Relaxed point defects in AgZnInSe3 (C2221)

Each is one defect in a periodic cell, named by the atoms that it adds and removes. Nearby atoms may have rearranged, and its site needn't be the most stable one. Unless it was free, the lattice is the bulk crystal's, which may come from another functional.

In in place of one Se atom (Ag8In9Se23Zn8, charge +3), loosely relaxed in r2SCAN:
48
Lattice="8.8829 -2.9861 -5.9144 8.8829 -2.9861 5.9144 -8.8829 -8.9582 0" pbc="T T T"
Se 8.694 -4.725 -4.455
Se 5.665 -7.577 -4.247
In 3.604 -9.805 -3.836
In 7.509 -8.999 -2.954
Ag 10.472 -6.03 -3.01
In 7.319 -3.001 -3.031
Zn 4.376 -5.833 -2.895
Ag 1.291 -8.649 -2.74
Zn 4.811 -12.443 -2.496
Se 5.714 -10.388 -1.575
Se 0.03 -10.541 -1.547
Se -3.03 -7.41 -1.536
Se 8.893 -7.43 -1.464
Se -0.002 -4.484 -1.544
Se 5.807 -4.452 -1.491
Se 3.145 -7.436 -1.441
Se 11.931 -4.606 -1.387
Se 3.283 -1.307 -1.315
Zn -3.884 -5.391 -0.535
In 1.023 -0.586 -0.441
Ag 7.169 -12.081 -0.119
Ag -1.506 -8.981 -0.078
Ag -1.828 -3.251 -0.122
In 1.519 -11.984 0.032
In 10.441 -8.893 0.032
In 1.485 -5.966 -0.01
Ag 7.27 -5.997 0.017
Zn 4.478 -3.034 0.013
Zn 4.441 -8.933 0.065
Zn 13.32 -6.055 0.073
Se 8.836 -10.534 1.283
Se 3.092 -10.451 1.41
Se 3.098 -4.486 1.379
Se 5.711 -13.443 1.517
Se -3.089 -10.431 1.462
Se 0.04 -7.541 1.461
Se 5.759 -7.476 1.506
Se 8.901 -4.563 1.489
Se 11.915 -7.409 1.562
In 7.425 -8.982 2.816
Zn 4.435 -11.823 2.9
Zn 4.407 -5.91 2.882
In 7.314 -3.045 2.855
Ag 1.633 -8.995 2.989
Ag 10.53 -5.746 3.197
Se -0.033 -10.497 4.356
Se 3.087 -7.358 4.392
Se 5.739 -4.473 4.383

In in place of one Se atom (Ag8In9Se23Zn8, charge -3), relaxed in r2SCAN:
48
Lattice="8.8829 -2.9861 -5.9144 8.8829 -2.9861 5.9144 -8.8829 -8.9582 0" pbc="T T T"
Se 3.112 -10.469 -4.437
Se 5.709 -7.455 -4.368
Se 8.826 -4.373 -4.418
Zn 4.405 -11.991 -3.009
Zn 4.402 -5.849 -2.982
In 7.361 -8.886 -2.938
Ag 10.404 -5.896 -2.935
In 7.374 -2.783 -2.941
Ag 1.878 -8.766 -2.776
Se 5.616 -10.337 -1.616
Se 8.938 -7.503 -1.49
Se 5.796 -4.364 -1.533
Se 0.147 -10.427 -1.399
Se -3.173 -7.401 -1.445
Se 12.008 -4.453 -1.431
Se -0.068 -4.437 -1.354
Se 3.048 -1.431 -1.421
Se 3.263 -7.289 -1.261
Ag 7.023 -12.002 -0.307
Ag -1.612 -8.958 -0.064
Ag 7.192 -6.091 -0.124
In -7.429 -8.832 -0.001
Zn 13.261 -6.027 0.034
Zn -4.487 -5.941 -0.025
Zn 4.428 -2.938 -0.016
In 1.497 -12.04 0.117
In 1.496 -5.888 0.07
Ag -1.66 -2.929 0.077
Zn 4.534 -8.912 0.151
In 10.132 -9.372 0.265
Se 11.932 -7.559 1.369
Se 5.63 -13.449 1.512
Se -3.085 -10.501 1.497
Se 3.106 -10.463 1.475
Se -0.028 -7.463 1.495
Se 8.916 -4.769 1.468
Se 3.113 -4.405 1.487
In 8.715 -11.359 1.559
Se 5.827 -7.469 1.622
In 7.603 -9.195 2.839
In 7.384 -3.169 2.83
Zn 4.429 -5.984 2.95
Zn 4.416 -11.878 3.041
Ag 1.625 -8.9 3.025
Ag 10.57 -6.165 3.087
Se -0.094 -10.503 4.269
Se 5.744 -4.451 4.394
Se 3.141 -7.385 4.466

In in place of one Se atom (Ag8In9Se23Zn8, charge -2, atomic moments summing to 0.5 μB), relaxed in r2SCAN:
48
Lattice="8.8829 -2.9861 -5.9144 8.8829 -2.9861 5.9144 -8.8829 -8.9582 0" pbc="T T T"
Se 3.173 -10.499 -4.476
Se 5.719 -7.456 -4.352
Se 8.837 -4.41 -4.413
Zn 4.445 -11.956 -2.952
Zn 4.397 -5.866 -2.973
In 7.376 -8.891 -2.935
Ag 10.453 -5.926 -2.938
In 7.355 -2.874 -2.927
Ag 1.841 -9.142 -2.696
Se 5.715 -10.37 -1.53
Se 8.938 -7.472 -1.489
Se -3.184 -7.374 -1.463
Se 5.771 -4.406 -1.504
Se 3.139 -7.352 -1.38
Se -0.097 -4.451 -1.413
Se 12.004 -4.439 -1.428
Se 3.046 -1.445 -1.431
Se 0.012 -10.467 -1.32
Ag 7.022 -12.195 -0.241
Ag 7.232 -6.066 -0.084
In -7.41 -8.881 0.017
Ag -1.672 -8.877 0.002
Zn 13.287 -6.008 0.022
Zn -4.458 -5.894 -0.033
In 1.469 -5.89 0.022
Zn 4.425 -2.939 -0.015
In 1.526 -12.008 0.112
Zn 4.48 -8.869 0.075
Ag -1.659 -2.952 0.058
In 10.21 -9.229 0.228
Se 11.96 -7.503 1.397
Se 3.102 -4.431 1.444
In 8.823 -11.27 1.513
Se -3.105 -10.488 1.516
Se 3.11 -10.442 1.458
Se -0.012 -7.457 1.499
Se 8.893 -4.66 1.466
Se 5.634 -13.465 1.575
Se 5.785 -7.459 1.562
In 7.523 -9.171 2.788
Zn 4.43 -5.961 2.918
In 7.371 -3.1 2.872
Ag 1.669 -8.86 3.012
Ag 10.503 -6.11 3.046
Zn 4.392 -11.858 3.058
Se -0.018 -10.484 4.286
Se 5.749 -4.441 4.391
Se 3.164 -7.341 4.465

In in place of one Ag atom (Ag7In9Se24Zn8, charge +2), loosely relaxed in r2SCAN:
48
Lattice="8.8829 -2.9861 -5.9144 8.8829 -2.9861 5.9144 -8.8829 -8.9582 0" pbc="T T T"
Se 3.1 -10.443 -4.471
Se 5.769 -7.454 -4.42
Se 8.897 -4.474 -4.407
Zn 4.402 -5.964 -2.983
Ag 10.507 -5.971 -2.954
In 7.285 -3.034 -2.995
Zn 4.382 -11.87 -2.939
Ag 1.607 -8.92 -2.944
In 7.293 -8.908 -2.914
Se 5.771 -10.452 -1.506
Se -0.024 -10.431 -1.466
Se -3.077 -7.476 -1.503
Se 8.915 -7.474 -1.513
Se 5.77 -4.509 -1.508
Se 11.997 -4.436 -1.466
Se 3.141 -7.462 -1.443
Se -0.016 -4.419 -1.448
Se 3.105 -1.478 -1.429
In 1.573 -5.929 -0.074
Zn 4.441 -3.031 -0.062
Ag 7.277 -11.948 0.016
In -1.571 -8.957 0.011
Zn 4.487 -8.967 0
In 10.429 -8.973 -0.008
In -7.369 -8.945 0.009
Ag 7.281 -6.05 -0.016
Zn 13.331 -5.967 -0.019
Zn -4.445 -5.937 0.04
Ag -1.625 -2.902 0.023
In 1.575 -11.973 0.079
Se 11.997 -7.469 1.424
Se 3.124 -4.491 1.441
Se 8.871 -4.529 1.446
Se 5.753 -13.453 1.495
Se -3.089 -10.452 1.499
Se 3.148 -10.456 1.468
Se 8.89 -10.478 1.465
Se -0.013 -7.479 1.467
Se 5.767 -7.507 1.531
Zn 4.39 -12.017 2.941
In 7.445 -8.912 2.921
Zn 4.425 -5.988 2.947
Ag 1.604 -8.999 2.973
Ag 10.495 -5.979 2.959
In 7.428 -3.044 2.998
Se -0.009 -10.427 4.44
Se 3.124 -7.473 4.447
Se 5.74 -4.449 4.366

In in place of one Zn atom (Ag8In9Se24Zn7, charge -1), relaxed in r2SCAN:
48
Lattice="8.8829 -2.9861 -5.9144 8.8829 -2.9861 5.9144 -8.8829 -8.9582 0" pbc="T T T"
Se 3.074 -10.482 -4.473
Se 5.715 -7.528 -4.401
Se 8.87 -4.499 -4.384
Zn 4.38 -12.095 -3.165
In 7.355 -9.062 -3.055
Zn 4.328 -5.934 -3.075
Ag 1.599 -8.946 -2.926
Ag 10.449 -6.006 -2.882
In 7.353 -2.979 -2.925
Se 6.36 -11.235 -2.138
Se 5.769 -4.572 -1.611
Se -0.001 -10.427 -1.474
Se 8.781 -7.508 -1.504
Se -3.149 -7.446 -1.481
Se 3.086 -7.334 -1.549
Se 11.962 -4.415 -1.462
Se 0.002 -4.34 -1.396
Se 3.11 -1.544 -1.424
In 5.081 -9.075 -0.265
In 1.574 -5.92 -0.063
Zn 4.444 -3.183 -0.087
In -7.361 -9.026 0.003
Ag -1.622 -8.971 0.027
In 10.325 -8.936 0.032
Zn -4.474 -5.984 -0.006
Ag 7.216 -6.036 0.029
Zn 13.317 -5.84 0.021
In 1.53 -11.9 0.052
Ag -1.682 -2.95 0.081
Ag 7.267 -11.881 0.198
Se -3.169 -10.647 1.319
Se 0.09 -7.459 1.339
Se 11.939 -7.394 1.383
Se 8.813 -4.447 1.441
Se 3.115 -10.467 1.489
Se 3.093 -4.496 1.49
Se 5.728 -13.416 1.604
Se 8.817 -10.366 1.591
Se 5.797 -7.219 1.844
Ag 10.416 -5.904 2.921
Zn 4.327 -11.929 3.017
Ag 1.544 -8.955 2.951
In 7.344 -2.895 2.957
In 7.329 -8.829 3.112
Zn 4.375 -5.817 3.176
Se 0.023 -10.459 4.518
Se 3.036 -7.426 4.522
Se 5.773 -4.313 4.514

One Ag vacancy (Ag19In20Se60Zn20, charge -1), relaxed in r2SCAN:
119
Lattice="8.8829 2.9861 11.8287 -8.8829 2.9861 11.8287 0 -11.9443 11.8287" pbc="T T T"
In -1.531 0.004 2.954
Se -0.012 -4.46 4.445
Ag -1.607 -2.961 5.936
In 1.535 -0.004 5.91
Se -0.007 -1.463 7.415
Se -3.131 1.485 7.448
Se 3.093 1.495 7.37
In -1.532 -5.974 8.864
Ag 1.601 -2.978 8.869
Zn 4.407 0.002 8.861
In -1.492 0.073 8.925
Se -0.006 -4.476 10.349
Se -3.116 -1.453 10.308
Se 5.756 1.508 10.309
Se 3.099 -1.455 10.393
Se -5.758 1.516 10.387
Se -0.175 1.598 10.541
Ag -1.615 -8.956 11.83
In 1.536 -5.987 11.81
Ag -1.604 -2.961 11.832
Zn 4.448 -2.976 11.825
In 1.472 0.052 11.789
Zn 4.439 2.986 11.828
Zn -4.356 0.068 11.87
Se -2.995 1.604 13.223
Se 0.002 -7.475 13.303
Se -3.126 -4.496 13.337
Se 3.111 -4.497 13.263
Se -5.743 -1.483 13.265
Se 0.013 -1.492 13.313
Se 3.087 1.493 13.271
Se 8.88 1.489 13.305
Se 5.749 -1.503 13.351
In -1.555 0.061 14.708
Zn -4.411 2.937 14.716
Ag 1.5 3.118 14.664
Ag 1.611 -8.971 14.786
In -1.532 -5.974 14.779
Zn 4.419 -5.99 14.77
Zn -4.458 -2.973 14.786
Ag 1.603 -2.986 14.789
Ag -7.272 0.003 14.79
Zn 4.39 0.018 14.778
Se -3.119 -7.455 16.228
Se 5.756 -4.468 16.219
Se -3.096 -1.457 16.198
Se 0.006 1.523 16.222
Se 5.755 1.513 16.225
Se -0.01 -10.443 16.271
Se 3.113 -7.449 16.306
Se -5.761 -4.46 16.3
Se -0.007 -4.478 16.268
Se 3.114 -1.472 16.306
Se -5.748 1.515 16.291
Zn 4.462 -8.974 17.733
Zn -4.411 -5.966 17.75
In -7.355 -2.981 17.738
Ag -1.616 -2.98 17.743
Zn 4.458 -2.985 17.741
Zn -4.408 -0.002 17.722
In 1.507 0.027 17.721
Ag -1.605 2.989 17.72
Zn 4.463 3.007 17.749
Ag -1.603 -8.95 17.776
In 1.505 -5.992 17.76
Se -5.758 -7.477 19.182
Se 3.111 -4.493 19.178
Se -5.761 -1.502 19.177
Se 0.001 -1.49 19.216
Se 3.112 1.485 19.178
Se -0.003 4.477 19.215
Se 0.013 -7.49 19.269
Se 5.751 -7.482 19.259
Se -3.102 -4.509 19.275
Se 5.753 -1.502 19.264
Se -3.119 1.483 19.253
Zn -4.416 -8.896 20.75
Ag -7.277 -5.971 20.698
Zn 4.39 -5.983 20.705
Zn -4.459 -2.992 20.692
Ag 1.602 -2.985 20.705
In -1.531 0.002 20.699
Zn 4.422 0.025 20.713
Ag 1.614 3.004 20.709
Ag 1.515 -9.086 20.827
In -1.56 -6.024 20.766
Se 5.753 -4.467 22.132
Se -3.124 -1.474 22.144
Se -3.001 -7.569 22.249
Se 3.091 -7.457 22.215
Se 8.875 -7.458 22.179
Se -5.744 -4.48 22.211
Se 0.003 -4.473 22.173
Se 3.115 -1.468 22.22
Se -0.004 1.508 22.18
Zn -4.364 -6.039 23.606
In -7.346 -8.957 23.653
In 1.469 -6.018 23.69
Ag -1.611 -3.007 23.665
Zn 4.447 -2.996 23.657
In 1.536 0.022 23.667
Ag -1.616 2.986 23.662
Se -0.177 -7.567 24.939
Se -5.766 -7.478 25.092
Se 3.095 -4.512 25.089
Se -0.002 -1.489 25.133
Se 5.753 -7.478 25.174
Se -3.127 -4.517 25.174
In -1.497 -6.041 26.551
Zn 4.403 -5.971 26.62
Ag 1.601 -2.99 26.618
In -1.532 0.006 26.615
Se -3.13 -7.455 28.033
Se 3.091 -7.464 28.112
Se -0.018 -4.502 28.065
In 1.528 -5.963 29.562
Ag -1.61 -3.006 29.558
Se -0.007 -1.505 31.035
In -1.532 -5.973 32.526
